Relaxed crystal structures

Lu2NiIn2Sn4 (Cmmm), relaxed in PBEsol:
{"group": "Cmmm", "cell": {"a": 4.214, "b": 22.104, "c": 4.362}, "sites": [["Lu", "4i", 0, 0.1812, 0], ["Ni", "2c", 0.5, 0, 0.5], ["In", "4i", 0, 0.4305, 0], ["Sn", "4j", 0, 0.0722, 0.5], ["Sn", "4j", 0, 0.2973, 0.5]]}

Ba2NiSn6 (P-3m1), relaxed in r2SCAN:
{"group": "P-3m1", "cell": {"a": 7.184, "c": 5.889}, "sites": [["Ba", "2d", "1/3", "2/3", 0.193], ["Ni", "1a", 0, 0, 0], ["Sn", "6i", 0.1524, 0.8476, 0.7014]]}

Ba2NiSn6 (Amm2), relaxed in r2SCAN:
{"group": "Amm2", "cell": {"a": 4.62, "b": 4.54, "c": 25.987}, "sites": [["Ba", "2b", 0.5, 0, 0.67], ["Ba", "2b", 0.5, 0, 0.3429], ["Ni", "2a", 0, 0, 0.1139], ["Sn", "2b", 0.5, 0, 0.0654], ["Sn", "2a", 0, 0, 0.5648], ["Sn", "2a", 0, 0, 0.2155], ["Sn", "2a", 0, 0, 0.7824], ["Sn", "2a", 0, 0, 0.4541], ["Sn", "2b", 0.5, 0, 0.955]]}
